Relaxed surfaces of Cu2GaInPb4 (Ima2)

Miller indices refer to the conventional cell with roughly a = 17.6 Å, b = 6.5 Å, c = 6.5 Å. A slab's termination, or an adsorbate's site, needn't be the most stable one. Unless it was free, the lattice is the bulk crystal's, which may come from another functional.

A (100) slab (4 Cu, 2 Ga, 2 In and 8 Pb atoms), relaxed in r2SCAN:
16
Lattice="6.4715 0 0 0 6.5436 0 0 0 20.2439" pbc="T T F"
Pb 1.963 1.341 7.238
Pb 5.198 1.931 7.238
Pb 1.409 4.619 7.175
Pb 4.645 5.196 7.175
Cu 3.269 3.354 8.905
Cu 0.033 6.461 8.905
In 4.063 0.904 10.122
In 0.827 2.368 10.122
Ga 5.312 4.427 10.122
Ga 2.076 5.388 10.122
Cu 3.269 3.354 11.339
Cu 0.033 6.461 11.339
Pb 1.963 1.341 13.006
Pb 5.198 1.931 13.006
Pb 1.409 4.619 13.069
Pb 4.645 5.196 13.069

A (100) slab with H added as an adsorbate (4 Cu, 2 Ga, 1 H, 2 In and 8 Pb atoms), relaxed in r2SCAN with the first 10 atoms held:
17
Lattice="6.4715 0 0 0 6.5436 0 0 0 20.2439" pbc="T T F"
Pb 1.409 4.619 5.925
Pb 4.645 5.196 5.925
Pb 1.963 1.341 5.988
Pb 5.198 1.931 5.988
Cu 3.269 3.354 7.655
Cu 0.033 6.461 7.655
In 4.063 0.904 8.872
In 0.827 2.368 8.872
Ga 5.312 4.427 8.872
Ga 2.076 5.388 8.872
Cu 3.192 3.328 10.088
Cu 0.007 6.468 10.072
Pb 2.086 1.037 11.662
Pb 5.184 1.814 11.756
Pb 4.771 5.011 11.83
Pb 1.493 4.365 12.06
H 1.396 2.38 12.972
